Relaxed structures from a DFT study of a vacancy of O next to interstitial H in HfSiO4 (I41/amd)

They can include metastable forms and reference structures, such as a clean host or a free molecule. Learned potentials proposed many of the starting structures, and made any amorphous part.

A periodic cell (HHf30O119Si30, charge -1), relaxed in HSE06:
180
Lattice="9.8859 3.2953 8.9375 3.2953 -9.8859 -8.9375 -3.2953 9.8859 -8.9375" pbc="T T T"
O -0.008 1.197 -15.972
O 1.209 -3.319 -14.502
O 1.206 0.014 -13.822
Hf 3.293 -0.001 -13.426
Si -0.007 3.292 -13.399
O 3.222 -2.044 -13.072
O 3.284 2.094 -12.999
O -0.011 2.08 -12.323
O -0.006 4.506 -12.327
Si 3.616 -3.164 -11.887
Hf 0.01 0 -11.914
Si 3.282 3.297 -11.915
O 2.081 0.003 -11.497
O 4.502 0.007 -11.523
O -2.086 6.592 -11.505
O 2.295 -3.293 -10.826
O 2.069 3.295 -10.838
O 4.498 3.295 -10.841
Si 3.268 -6.616 -10.409
Si 3.302 -0.019 -10.428
Hf -0.034 3.295 -10.42
Hf 6.587 3.287 -10.427
H 4.629 -4.217 -10.227
O 6.533 -1.214 -10.04
O -0.008 1.209 -10.011
O 6.591 1.209 -10.008
O -0.009 5.381 -10.017
O 3.294 -7.848 -9.357
O 3.299 1.203 -9.355
O 3.293 5.373 -9.352
O 3.136 -5.469 -9.272
O 3.327 -1.222 -9.34
Hf 3.328 -3.364 -8.931
Si 0.006 -0.004 -8.935
Si 6.579 -0.019 -8.945
Hf 3.278 3.285 -8.936
Si -0.005 6.593 -8.937
O 1.231 -3.307 -8.535
O 5.365 -3.148 -8.476
O 1.193 3.298 -8.522
O 5.37 3.296 -8.523
O 7.798 3.288 -8.524
O 5.368 -6.569 -7.877
O 1.218 0.007 -7.86
O 7.799 -0.021 -7.869
O -1.221 6.595 -7.871
O 1.212 6.59 -7.873
O 5.382 0.003 -7.85
Hf 3.303 -0.017 -7.45
Hf 3.285 6.59 -7.452
Hf 3.275 -6.615 -7.436
Si 6.603 -3.257 -7.438
Si -0.026 3.303 -7.447
Si 6.584 3.292 -7.449
O 3.307 -4.518 -7.014
O 3.277 -2.079 -7.009
O 3.292 2.078 -7.034
O 9.887 2.071 -7.032
O 3.273 4.501 -7.033
O 6.56 -4.49 -6.375
O -0.013 2.092 -6.37
O 6.589 2.082 -6.372
O -0.013 4.518 -6.367
O 6.583 4.501 -6.368
O 0.003 8.686 -6.406
O 6.61 -2.069 -6.331
Hf 6.584 -6.578 -5.96
Hf 0.005 0.016 -5.953
Si 3.285 3.289 -5.955
Si 9.881 3.283 -5.957
Si 3.295 -3.296 -5.949
Hf 6.599 0.004 -5.949
Hf -0.007 6.608 -5.935
Hf 6.577 6.586 -5.949
O 2.086 6.636 -5.575
O 4.498 6.55 -5.554
O 4.501 -6.599 -5.539
O 2.087 0.009 -5.538
O 4.517 0.004 -5.536
O 8.68 0.005 -5.526
O 8.664 6.582 -5.534
O 2.083 -3.307 -4.872
O 4.506 -3.29 -4.87
O 8.679 -3.298 -4.877
O 2.078 3.277 -4.872
O 4.5 3.302 -4.879
O 8.671 3.281 -4.88
O 2.086 9.897 -4.9
Hf 6.591 -3.288 -4.464
Si 3.301 0.004 -4.466
Si 9.91 -0.004 -4.467
Hf 6.587 3.299 -4.467
Hf 0.005 3.358 -4.451
Si 3.28 6.605 -4.483
O 6.586 -5.371 -4.051
O 0.007 1.23 -4.051
O 6.607 1.215 -4.05
O 6.568 5.378 -4.054
O 6.559 7.801 -4.057
O 6.609 -1.21 -4.038
O 0.104 5.43 -4.036
O 9.886 -5.379 -3.392
O 3.303 -1.21 -3.392
O 9.929 -1.21 -3.381
O 3.304 1.214 -3.385
O 9.939 1.207 -3.387
O 3.199 5.384 -3.41
O 3.364 7.838 -3.45
Hf 3.294 -3.296 -2.976
Hf 9.89 -3.299 -2.981
Si 0.003 0.01 -2.984
Si 6.629 0.006 -2.969
Hf 3.294 3.298 -2.963
Si 6.525 6.59 -2.966
Hf 3.292 9.879 -2.985
O 5.379 -3.296 -2.562
O 7.808 -3.295 -2.56
O 11.966 -3.309 -2.574
O 5.385 3.286 -2.575
O 7.809 3.295 -2.564
O 5.376 9.9 -2.57
O 1.208 3.31 -2.522
O 1.218 -0.011 -1.91
O 5.408 0.004 -1.9
O 7.853 0.006 -1.904
O 5.316 6.571 -1.898
O 7.767 6.593 -1.913
Hf 3.004 6.577 -1.569
Si 6.592 -3.298 -1.488
Hf 3.308 0.002 -1.493
Hf 9.987 -0.003 -1.502
Si 6.593 3.295 -1.492
Si 6.585 9.884 -1.494
O 9.884 -4.511 -1.075
O 3.297 -2.081 -1.079
O 9.912 -2.085 -1.071
O 3.299 2.078 -1.07
O 9.913 2.078 -1.075
O 3.363 4.496 -1.086
O 6.594 -2.082 -0.418
O 6.596 2.081 -0.419
O 6.591 4.498 -0.41
O 6.583 8.674 -0.419
O 6.588 11.094 -0.416
Si 9.883 -3.301 0.005
Hf 6.621 0.003 -0.007
Si 3.303 3.303 -0.002
Hf 6.524 6.587 -0.025
Hf 6.593 13.164 -0.003
O 2.088 0.008 0.4
O 4.521 0.013 0.401
O 8.699 0.005 0.402
O 8.652 6.597 0.408
O 4.518 6.604 0.458
O 8.661 -3.29 1.069
O 11.073 -3.338 1.106
O 4.504 3.291 1.088
O 8.678 3.288 1.076
Si 3.304 0.017 1.472
Si 9.903 0.002 1.484
Hf 6.592 3.301 1.487
Hf 6.591 9.87 1.486
O 6.613 -1.206 1.895
O 6.599 1.218 1.892
O 6.593 5.371 1.912
O 6.585 7.804 1.906
O 3.289 1.228 2.55
O 9.895 -1.213 2.56
O 9.908 1.215 2.56
Si 6.598 0.008 2.97
Si 6.593 6.59 2.976
O 5.375 3.298 3.396
O 7.803 3.294 3.394
O 7.812 0.026 4.041
O 7.805 6.604 4.057
Hf 9.884 0.001 4.466
Si 6.589 3.295 4.469
O 9.888 2.092 4.875
O 6.586 2.085 5.547
O 8.673 3.289 7.03

A periodic cell (HHf30O119Si30, charge -2, net moment 1 μB), relaxed in HSE06:
180
Lattice="9.8859 3.2953 8.9375 3.2953 -9.8859 -8.9375 -3.2953 9.8859 -8.9375" pbc="T T T"
O -0.006 1.198 -15.97
O 1.206 -3.296 -14.502
O 1.208 0.005 -13.824
Hf 3.295 -0.021 -13.42
Si -0.003 3.29 -13.397
O 3.253 -2.059 -13.059
O 3.287 2.087 -12.995
O 0.002 2.077 -12.325
O 0.006 4.508 -12.33
Si 3.644 -3.209 -11.87
Hf 0.008 0 -11.914
Si 3.287 3.29 -11.913
O 2.076 0.004 -11.499
O 4.493 0.013 -11.516
O -2.087 6.592 -11.506
O 2.269 -3.295 -10.85
O 2.074 3.295 -10.836
O 4.504 3.294 -10.839
Si 3.265 -6.614 -10.405
H 4.451 -4.27 -10.366
Si 3.291 -0.005 -10.423
Hf -0.029 3.297 -10.419
Hf 6.588 3.283 -10.427
O 6.496 -1.209 -10.048
O -0.005 1.207 -10.01
O 6.599 1.213 -9.999
O -0.007 5.386 -10.018
O 3.298 -7.852 -9.36
O 3.298 1.226 -9.361
O 3.297 5.375 -9.355
O 3.128 -5.475 -9.26
O 3.268 -1.178 -9.307
Hf 3.349 -3.326 -8.961
Si 0.002 -0.004 -8.933
Si 6.571 -0.028 -8.948
Hf 3.281 3.29 -8.934
Si -0.005 6.597 -8.938
O 1.224 -3.29 -8.544
O 5.389 -3.259 -8.472
O 1.201 3.298 -8.518
O 5.373 3.295 -8.522
O 7.8 3.294 -8.523
O 5.365 -6.579 -7.866
O 7.794 -0.039 -7.872
O -1.219 6.605 -7.87
O 1.216 6.591 -7.88
O 1.206 0.019 -7.85
O 5.376 0.006 -7.849
Si -0.026 3.299 -7.452
Hf 3.285 6.593 -7.453
Hf 3.275 -6.602 -7.433
Si 6.622 -3.288 -7.432
Hf 3.294 -0.013 -7.447
Si 6.587 3.289 -7.448
O 3.311 -4.53 -6.994
O 3.297 -2.074 -7.001
O 3.289 2.08 -7.038
O 9.881 2.071 -7.034
O 3.286 4.503 -7.031
O -0.019 2.089 -6.373
O 6.598 2.076 -6.375
O -0.016 4.514 -6.378
O 6.58 4.498 -6.367
O 0.007 8.683 -6.402
O 6.559 -4.504 -6.342
O 6.569 -2.081 -6.333
Hf 6.582 -6.582 -5.957
Si 3.301 -3.298 -5.951
Hf 0 0.015 -5.951
Hf 6.595 -0.009 -5.953
Si 3.287 3.287 -5.955
Si 9.881 3.284 -5.958
Hf -0.008 6.601 -5.925
Hf 6.577 6.587 -5.948
O 2.088 6.613 -5.589
O 4.502 6.582 -5.57
O 4.506 -6.607 -5.533
O 2.085 0.01 -5.533
O 4.516 0.013 -5.53
O 8.676 -0.001 -5.529
O 8.666 6.578 -5.528
O 2.084 -3.3 -4.872
O 4.503 -3.289 -4.858
O 8.68 -3.295 -4.887
O 2.075 3.27 -4.881
O 4.508 3.277 -4.89
O 8.671 3.285 -4.88
O 2.084 9.907 -4.899
Hf 6.589 -3.294 -4.468
Si 3.301 0.009 -4.462
Si 9.907 -0.002 -4.469
Hf 6.583 3.299 -4.466
Hf 0.001 3.356 -4.453
Si 3.283 6.594 -4.494
O 0.001 1.221 -4.053
O 6.612 1.214 -4.051
O 0.056 5.412 -4.062
O 6.565 5.38 -4.056
O 6.567 7.8 -4.062
O 6.589 -5.375 -4.042
O 6.611 -1.211 -4.039
O 3.274 5.344 -3.473
O 3.32 7.842 -3.474
O 9.883 -5.384 -3.394
O 3.304 -1.207 -3.39
O 9.926 -1.211 -3.388
O 3.302 1.216 -3.379
O 9.928 1.21 -3.39
Hf 3.294 -3.294 -2.977
Hf 9.892 -3.3 -2.985
Si 0.004 0.006 -2.983
Si 6.634 0.005 -2.969
Hf 3.29 3.316 -2.962
Si 6.538 6.593 -2.959
Hf 3.288 9.866 -2.976
O 5.38 -3.294 -2.559
O 7.81 -3.295 -2.562
O 11.96 -3.313 -2.566
O 5.383 3.286 -2.57
O 7.808 3.295 -2.565
O 5.374 9.891 -2.568
O 1.196 3.293 -2.535
O 1.219 -0.011 -1.909
O 5.41 0.003 -1.903
O 7.855 0.004 -1.904
O 5.365 6.597 -1.868
O 7.811 6.59 -1.942
Hf 2.722 6.592 -1.656
Si 6.596 -3.296 -1.489
Hf 3.311 0.011 -1.492
Hf 10.01 -0.002 -1.505
Si 6.592 3.294 -1.492
Si 6.585 9.884 -1.493
O 9.884 -4.513 -1.076
O 3.296 -2.077 -1.08
O 9.914 -2.086 -1.072
O 3.305 2.083 -1.062
O 9.909 2.08 -1.076
O 3.275 4.508 -1.105
O 6.597 -2.08 -0.42
O 6.592 2.079 -0.421
O 6.603 4.494 -0.407
O 6.603 8.684 -0.411
O 6.583 11.099 -0.421
Si 9.885 -3.302 0.003
Hf 6.625 0.004 -0.008
Si 3.284 3.324 -0.01
Hf 6.518 6.59 -0.039
Hf 6.594 13.167 0
O 2.089 0.005 0.403
O 4.521 0.009 0.401
O 8.693 0.003 0.409
O 8.662 6.592 0.395
O 4.619 6.592 0.599
O 8.661 -3.29 1.062
O 11.07 -3.346 1.109
O 4.497 3.321 1.074
O 8.673 3.278 1.076
Si 3.306 0.013 1.474
Si 9.906 0.004 1.479
Hf 6.587 3.308 1.486
Hf 6.592 9.864 1.485
O 6.603 -1.203 1.894
O 6.595 1.22 1.892
O 6.643 5.355 1.932
O 6.639 7.816 1.925
O 3.295 1.224 2.55
O 9.903 -1.212 2.556
O 9.909 1.215 2.561
Si 6.596 0.01 2.971
Si 6.605 6.589 2.974
O 5.374 3.291 3.395
O 7.804 3.276 3.4
O 7.813 0.022 4.039
O 7.804 6.596 4.071
Hf 9.885 -0.004 4.464
Si 6.587 3.286 4.47
O 9.89 2.085 4.88
O 6.584 2.079 5.552
O 8.674 3.288 7.03

A periodic cell (HHf30O119Si30, charge -3), relaxed in HSE06:
180
Lattice="9.8859 3.2953 8.9375 3.2953 -9.8859 -8.9375 -3.2953 9.8859 -8.9375" pbc="T T T"
O -0.005 1.203 -15.971
O 1.193 -3.284 -14.506
O 1.207 0.005 -13.825
Hf 3.298 -0.047 -13.411
Si -0.006 3.289 -13.398
O 3.263 -2.065 -13.04
O 3.288 2.084 -12.996
O 0.006 2.076 -12.325
O 0.01 4.509 -12.333
Hf 0.01 -0.002 -11.915
Si 3.289 3.287 -11.915
Si 3.721 -3.225 -11.808
O 2.075 0.007 -11.5
O 4.493 0.031 -11.509
O -2.084 6.592 -11.502
O 2.222 -3.329 -10.874
O 2.077 3.298 -10.838
O 4.507 3.299 -10.842
H 4.403 -4.371 -10.671
Si 3.278 -6.603 -10.407
Si 3.288 -0.001 -10.422
Hf -0.024 3.298 -10.42
Hf 6.59 3.285 -10.428
O 6.494 -1.195 -10.049
O -0.003 1.209 -10.008
O 6.605 1.226 -9.991
O -0.004 5.386 -10.016
O 3.292 -7.845 -9.361
O 3.301 1.241 -9.369
O 3.299 5.375 -9.356
O 3.178 -5.464 -9.259
O 3.213 -1.142 -9.28
Hf 3.357 -3.282 -9.012
Si 6.568 -0.023 -8.95
Hf 3.283 3.293 -8.935
Si -0.003 6.597 -8.931
Hf -3.291 9.881 -8.936
O 1.21 -3.278 -8.546
O 5.38 -3.312 -8.489
O 1.203 3.298 -8.519
O 5.375 3.296 -8.521
O 7.802 3.301 -8.522
O 5.369 -6.598 -7.856
O 5.371 0.012 -7.851
O 7.791 -0.039 -7.871
O -1.222 6.606 -7.872
O 1.22 6.59 -7.881
O 1.196 0.032 -7.839
Si -0.027 3.297 -7.455
Hf 3.277 -6.585 -7.434
Si 6.61 -3.304 -7.446
Hf 3.285 -0.009 -7.443
Si 6.589 3.291 -7.447
Hf 3.283 6.595 -7.441
O 3.311 -4.543 -6.97
O 3.308 -2.066 -6.994
O 3.285 2.082 -7.042
O 9.876 2.076 -7.035
O 3.294 4.502 -7.032
O -0.024 2.088 -6.378
O 6.604 2.075 -6.378
O -0.019 4.515 -6.389
O 6.578 4.499 -6.367
O 0.006 8.678 -6.396
O 6.553 -4.512 -6.34
O 6.546 -2.089 -6.348
Hf 6.579 -6.592 -5.956
Si 3.301 -3.298 -5.955
Hf 6.591 -0.015 -5.959
Si 3.291 3.287 -5.956
Si 9.881 3.288 -5.959
Hf -0.004 0.02 -5.946
Hf -0.01 6.595 -5.887
Hf 6.564 6.591 -5.946
O 2.089 6.602 -5.591
O 4.491 6.593 -5.57
O 4.506 -6.614 -5.529
O 2.084 0.013 -5.528
O 4.517 0.017 -5.527
O 8.669 -0.003 -5.534
O 8.66 6.572 -5.524
O 2.085 -3.292 -4.871
O 4.5 -3.287 -4.853
O 8.674 -3.296 -4.895
O 2.077 3.276 -4.887
O 4.518 3.251 -4.901
O 8.669 3.29 -4.882
O 2.086 9.903 -4.893
Hf 6.585 -3.298 -4.476
Si 3.302 0.011 -4.459
Si 9.898 0 -4.471
Hf 6.581 3.297 -4.466
Hf -0.001 3.378 -4.454
Si 3.266 6.588 -4.47
O -0.01 1.218 -4.058
O 6.616 1.211 -4.053
O 0.021 5.406 -4.081
O 6.567 5.379 -4.057
O 6.572 7.801 -4.062
O 6.589 -5.377 -4.041
O 6.611 -1.215 -4.046
O 3.366 5.311 -3.495
O 3.365 7.856 -3.479
O 9.883 -5.382 -3.396
O 3.303 -1.208 -3.39
O 9.91 -1.216 -3.401
O 3.305 1.214 -3.376
O 9.917 1.214 -3.398
Hf 3.295 -3.294 -2.977
Hf 9.894 -3.295 -2.986
Si 0.004 0.01 -2.983
Si 6.638 0.001 -2.971
Hf 3.289 3.324 -2.962
Si 6.55 6.593 -2.959
Hf 3.289 9.855 -2.97
O 5.382 -3.294 -2.558
O 7.81 -3.297 -2.565
O 11.96 -3.298 -2.557
O 1.196 3.244 -2.552
O 5.387 3.275 -2.571
O 7.81 3.296 -2.564
O 5.379 9.898 -2.568
O 7.833 6.59 -1.954
O 1.219 -0.007 -1.908
O 5.409 -0.002 -1.908
O 7.854 0.001 -1.904
O 5.397 6.599 -1.854
Hf 2.642 6.59 -1.687
Si 6.598 -3.296 -1.489
Hf 3.313 0.01 -1.491
Hf 10.045 -0.002 -1.512
Si 6.593 3.292 -1.492
Si 6.587 9.888 -1.492
O 9.884 -4.512 -1.075
O 3.296 -2.079 -1.079
O 9.907 -2.087 -1.074
O 3.312 2.07 -1.053
O 9.909 2.084 -1.077
O 3.246 4.492 -1.109
O 6.599 -2.081 -0.42
O 6.591 2.077 -0.421
O 6.607 4.491 -0.408
O 6.606 8.688 -0.409
O 6.582 11.104 -0.421
Si 9.885 -3.299 0.003
Hf 6.629 0.001 -0.011
Si 3.28 3.317 -0.01
Si 9.885 3.292 0.006
Hf 6.515 6.59 -0.042
O 2.089 -0.001 0.407
O 4.521 -0.001 0.401
O 8.675 0.003 0.427
O 8.663 6.59 0.39
O 4.634 6.585 0.628
O 8.661 -3.29 1.063
O 11.071 -3.335 1.105
O 4.498 3.325 1.071
O 8.667 3.275 1.074
Si 3.308 0.005 1.478
Si 9.9 0.01 1.479
Hf 6.584 3.307 1.486
Hf 6.595 9.867 1.486
O 6.598 -1.201 1.896
O 6.584 1.222 1.895
O 6.653 5.351 1.936
O 6.647 7.818 1.929
O 3.303 1.218 2.549
O 9.903 -1.208 2.558
O 9.909 1.219 2.564
Si 6.595 0.011 2.974
Si 6.604 6.587 2.972
O 5.373 3.292 3.397
O 7.801 3.271 3.401
O 7.819 0.035 4.033
O 7.799 6.59 4.074
Hf 9.886 -0.002 4.463
Si 6.586 3.285 4.472
O 9.893 2.085 4.885
O 6.586 2.08 5.554
O 8.674 3.292 7.031

A periodic cell (HHf30O119Si30, charge -1), relaxed in DD-r2SCAN (26.9% exact exchange):
180
Lattice="9.8282 3.2761 8.9057 3.2761 -9.8282 -8.9057 -3.2761 9.8282 -8.9057" pbc="T T T"
O -0.008 1.191 -15.91
O 1.204 -3.302 -14.446
O 1.201 0.014 -13.776
Hf 3.273 0 -13.377
Si -0.007 3.272 -13.351
O 3.202 -2.032 -13.018
O 3.263 2.08 -12.948
O -0.012 2.066 -12.283
O -0.006 4.481 -12.286
Hf 0.01 -0.001 -11.871
Si 3.262 3.278 -11.872
Si 3.588 -3.146 -11.843
O 2.068 0.003 -11.451
O 4.476 0.009 -11.477
O -2.072 6.553 -11.459
O 2.276 -3.274 -10.791
O 2.053 3.275 -10.802
O 4.473 3.275 -10.805
Si 3.247 -6.578 -10.37
Si 3.282 -0.018 -10.39
Hf -0.036 3.275 -10.383
Hf 6.548 3.267 -10.389
H 4.606 -4.202 -10.193
O 6.497 -1.209 -10.002
O -0.008 1.203 -9.971
O 6.553 1.203 -9.967
O -0.01 5.347 -9.977
O 3.275 -7.805 -9.327
O 3.305 -1.217 -9.31
O 3.279 1.198 -9.324
O 3.273 5.339 -9.322
O 3.108 -5.436 -9.241
Hf 3.307 -3.345 -8.898
Si 0.006 -0.004 -8.903
Si 6.542 -0.02 -8.913
Hf 3.258 3.266 -8.903
Si -0.005 6.553 -8.905
O 1.225 -3.288 -8.5
O 1.186 3.279 -8.487
O 5.336 3.276 -8.488
O 7.754 3.269 -8.489
O 5.331 -3.127 -8.443
O 5.334 -6.528 -7.856
O 1.212 0.007 -7.835
O 5.349 0 -7.826
O 7.755 -0.022 -7.844
O -1.215 6.556 -7.846
O 1.206 6.55 -7.848
Hf 3.255 -6.577 -7.41
Si 6.562 -3.238 -7.411
Hf 3.283 -0.017 -7.423
Si -0.027 3.284 -7.419
Si 6.545 3.273 -7.422
Hf 3.266 6.55 -7.426
O 3.289 -4.494 -6.986
O 3.256 -2.067 -6.981
O 3.273 2.063 -7.004
O 9.83 2.056 -7.002
O 3.252 4.476 -7.003
O 6.519 -4.466 -6.356
O -0.014 2.078 -6.351
O 6.55 2.067 -6.353
O 0.003 8.633 -6.385
O 6.57 -2.056 -6.311
O -0.013 4.493 -6.346
O 6.544 4.475 -6.349
Hf 6.545 -6.539 -5.938
Si 3.276 -3.277 -5.927
Hf 0.005 0.015 -5.932
Hf 6.56 0.003 -5.927
Si 3.264 3.269 -5.933
Si 9.824 3.263 -5.935
Hf 6.539 6.547 -5.928
Hf -0.006 6.569 -5.914
O 2.073 6.597 -5.551
O 4.476 -6.562 -5.516
O 2.073 0.008 -5.514
O 4.492 0.003 -5.512
O 8.628 0.004 -5.502
O 4.475 6.509 -5.532
O 8.612 6.544 -5.51
O 2.069 -3.29 -4.858
O 4.481 -3.271 -4.856
O 8.626 -3.28 -4.863
O 2.063 3.256 -4.857
O 4.475 3.282 -4.866
O 8.618 3.261 -4.866
O 2.071 9.838 -4.886
Si 9.853 -0.005 -4.45
Hf 6.548 3.279 -4.451
Si 3.264 6.565 -4.469
Hf 6.552 -3.269 -4.448
Si 3.282 0.004 -4.449
Hf 0.004 3.336 -4.433
O 6.546 -5.338 -4.032
O 6.57 -1.205 -4.019
O 0.007 1.224 -4.031
O 6.57 1.209 -4.032
O 6.528 5.344 -4.035
O 0.107 5.397 -4.014
O 6.518 7.757 -4.037
O 9.828 -5.347 -3.383
O 3.284 -1.206 -3.383
O 9.871 -1.206 -3.373
O 3.285 1.208 -3.376
O 9.882 1.201 -3.379
O 3.18 5.349 -3.404
O 3.349 7.793 -3.444
Hf 3.274 -3.277 -2.964
Hf 9.831 -3.281 -2.969
Si 0.004 0.01 -2.972
Si 6.591 0.005 -2.957
Hf 3.275 3.279 -2.951
Si 6.483 6.551 -2.954
Hf 3.274 9.821 -2.973
O 11.895 -3.292 -2.561
O 5.353 3.264 -2.562
O 5.343 9.842 -2.556
O 5.346 -3.278 -2.548
O 7.764 -3.277 -2.546
O 1.203 3.29 -2.506
O 7.766 3.275 -2.55
O 1.213 -0.011 -1.906
O 5.376 0.003 -1.897
O 7.81 0.005 -1.901
O 5.278 6.532 -1.895
O 7.721 6.554 -1.91
Hf 2.982 6.537 -1.566
Si 6.553 -3.28 -1.482
Hf 3.29 0.001 -1.487
Hf 9.929 -0.004 -1.497
Si 6.554 3.274 -1.487
Si 6.547 9.825 -1.488
O 9.827 -4.487 -1.067
O 3.278 -2.068 -1.07
O 9.855 -2.072 -1.063
O 3.281 2.064 -1.061
O 9.855 2.063 -1.067
O 3.353 4.47 -1.079
O 6.555 -2.069 -0.42
O 6.557 2.067 -0.421
O 6.552 4.473 -0.412
O 6.545 8.621 -0.421
O 6.549 11.029 -0.418
Si 9.826 -3.282 0.006
Hf 6.582 0.002 -0.006
Si 3.285 3.284 -0.002
Hf 6.485 6.548 -0.024
Hf 6.554 13.086 -0.002
O 2.074 0.006 0.403
O 4.496 0.011 0.405
O 8.647 0.005 0.406
O 8.598 6.559 0.412
O 4.492 6.565 0.463
O 8.608 -3.271 1.06
O 11.009 -3.321 1.1
O 4.479 3.27 1.083
O 8.625 3.267 1.068
Si 3.284 0.015 1.468
Si 9.845 0.001 1.479
Hf 6.553 3.28 1.483
Hf 6.552 9.811 1.481
O 6.575 -1.202 1.893
O 6.559 1.211 1.89
O 6.555 5.337 1.91
O 6.546 7.759 1.904
O 9.837 -1.208 2.548
O 3.269 1.222 2.537
O 9.851 1.21 2.547
Si 6.559 0.007 2.96
Si 6.555 6.551 2.966
O 5.341 3.278 3.389
O 7.759 3.273 3.387
O 7.768 0.027 4.023
O 7.76 6.564 4.039
Hf 9.826 0.001 4.451
Si 6.551 3.274 4.454
O 9.831 2.078 4.863
O 6.548 2.07 5.525
O 8.621 3.269 7.002

A periodic cell (HHf30O119Si30, charge -3), relaxed in DD-r2SCAN (26.9% exact exchange):
180
Lattice="9.8282 3.2761 8.9057 3.2761 -9.8282 -8.9057 -3.2761 9.8282 -8.9057" pbc="T T T"
O -0.008 1.198 -15.91
O 1.184 -3.265 -14.451
O 1.198 0.006 -13.779
Hf 3.275 -0.047 -13.361
Si -0.01 3.27 -13.35
O 3.237 -2.054 -12.987
O 3.264 2.069 -12.944
O 0 2.063 -12.284
O 0.004 4.484 -12.292
Hf 0.005 -0.002 -11.872
Si 3.265 3.267 -11.871
Si 3.693 -3.211 -11.763
O 2.057 0.008 -11.454
O 4.465 0.031 -11.463
O -2.074 6.554 -11.457
O 2.202 -3.31 -10.84
O 2.057 3.278 -10.803
O 4.477 3.28 -10.806
Si 3.257 -6.564 -10.37
Si 3.264 0.001 -10.384
Hf -0.031 3.279 -10.383
Hf 6.547 3.265 -10.39
O 6.454 -1.191 -10.011
O -0.009 1.204 -9.968
O 6.563 1.22 -9.95
O -0.008 5.353 -9.976
O 3.267 -7.799 -9.329
O 3.189 -1.136 -9.25
O 3.277 1.236 -9.338
O 3.276 5.342 -9.326
O 3.163 -5.427 -9.231
Hf 3.333 -3.261 -8.978
Si 6.527 -0.025 -8.918
Hf 3.259 3.275 -8.902
Si -0.007 6.558 -8.898
Hf -3.275 9.824 -8.904
O 1.2 -3.259 -8.514
O 5.342 -3.298 -8.454
O 1.191 3.279 -8.485
O 5.338 3.277 -8.486
O 7.754 3.282 -8.488
O 1.211 6.552 -7.856
O 5.334 -6.559 -7.833
O 1.186 0.033 -7.816
O 5.334 0.011 -7.827
O 7.744 -0.04 -7.847
O -1.22 6.569 -7.847
Hf 3.256 -6.545 -7.409
Si 6.565 -3.286 -7.418
Hf 3.263 -0.008 -7.417
Si -0.033 3.279 -7.428
Si 6.546 3.271 -7.421
Hf 3.261 6.557 -7.415
O 3.285 -2.052 -6.965
O 3.261 2.069 -7.013
O 9.814 2.063 -7.005
O 3.271 4.477 -7.003
O 3.286 -4.517 -6.942
O -0.029 2.075 -6.359
O 6.563 2.06 -6.36
O -0.023 4.49 -6.369
O 0.002 8.625 -6.375
O 6.51 -4.488 -6.319
O 6.502 -2.076 -6.329
O 6.537 4.475 -6.348
Hf 6.537 -6.554 -5.934
Si 3.277 -3.278 -5.933
Hf 6.549 -0.015 -5.938
Si 3.268 3.268 -5.934
Si 9.82 3.27 -5.937
Hf -0.012 6.557 -5.864
Hf 6.524 6.553 -5.925
O 2.075 6.566 -5.566
O 4.466 6.554 -5.552
O 4.476 -6.575 -5.505
O 2.066 0.015 -5.504
O 4.488 0.018 -5.503
O 8.613 -0.003 -5.51
O 8.603 6.534 -5.5
O 2.067 -3.271 -4.857
O 8.618 -3.277 -4.882
O 4.49 3.229 -4.888
O 2.06 3.256 -4.873
O 8.613 3.272 -4.868
O 2.069 9.844 -4.878
O 4.471 -3.268 -4.839
Hf 6.543 -3.279 -4.459
Si 9.837 0 -4.455
Hf 6.539 3.278 -4.45
Si 3.251 6.551 -4.457
Si 3.279 0.011 -4.443
Hf -0.004 3.354 -4.437
O 0.02 5.373 -4.062
O 6.546 -5.345 -4.022
O 6.569 -1.209 -4.027
O -0.016 1.213 -4.04
O 6.575 1.205 -4.035
O 6.52 5.347 -4.037
O 6.526 7.758 -4.043
O 3.347 5.278 -3.492
O 3.355 7.814 -3.476
O 9.822 -5.349 -3.387
O 3.281 -1.202 -3.382
O 9.848 -1.21 -3.393
O 3.283 1.209 -3.367
O 9.854 1.209 -3.39
Hf 3.272 -3.274 -2.966
Hf 9.833 -3.275 -2.975
Si 0 0.011 -2.972
Si 6.596 0.001 -2.96
Hf 3.267 3.304 -2.951
Hf 3.267 9.797 -2.958
Si 6.498 6.555 -2.947
O 7.763 -3.279 -2.552
O 5.35 3.254 -2.558
O 7.762 3.277 -2.551
O 5.343 9.843 -2.555
O 5.345 -3.275 -2.545
O 11.886 -3.276 -2.543
O 1.189 3.213 -2.539
O 7.776 6.552 -1.95
O 1.21 -0.006 -1.905
O 5.373 -0.002 -1.905
O 7.808 0.001 -1.902
H 1.112 5.464 -1.779
O 5.35 6.56 -1.85
Hf 2.624 6.549 -1.684
Si 6.556 -3.277 -1.484
Hf 3.291 0.01 -1.485
Hf 9.981 -0.002 -1.507
Si 6.551 3.272 -1.486
Si 6.545 9.831 -1.486
O 9.823 -4.487 -1.068
O 3.274 -2.065 -1.071
O 9.845 -2.073 -1.067
O 9.846 2.071 -1.069
O 3.229 4.466 -1.103
O 3.291 2.055 -1.043
O 6.557 -2.067 -0.423
O 6.549 2.063 -0.423
O 6.564 4.466 -0.41
O 6.564 8.636 -0.411
O 6.54 11.042 -0.423
Si 9.824 -3.279 0.002
Hf 6.586 0.001 -0.01
Si 3.259 3.299 -0.01
Si 9.824 3.273 0.006
Hf 6.472 6.552 -0.042
O 2.072 -0.002 0.411
O 4.493 -0.003 0.405
O 8.62 0.004 0.43
O 8.605 6.552 0.392
O 4.603 6.546 0.632
O 8.606 -3.271 1.054
O 11.006 -3.315 1.096
O 4.47 3.305 1.065
O 8.611 3.255 1.066
Si 3.286 0.004 1.474
Si 9.84 0.01 1.474
Hf 6.542 3.287 1.481
Hf 6.553 9.81 1.481
O 6.556 -1.195 1.894
O 6.54 1.216 1.892
O 6.612 5.318 1.932
O 6.606 7.773 1.925
O 9.843 -1.202 2.545
O 3.28 1.212 2.537
O 9.85 1.214 2.551
Si 6.553 0.012 2.964
Hf 9.821 3.295 2.98
Si 6.563 6.549 2.962
O 5.336 3.273 3.389
O 7.754 3.251 3.393
O 7.772 0.04 4.013
O 7.751 6.551 4.057
Hf 9.824 -0.002 4.448
Si 6.544 3.265 4.456
O 9.833 2.072 4.872
O 6.543 2.066 5.532
O 8.618 3.273 7.002
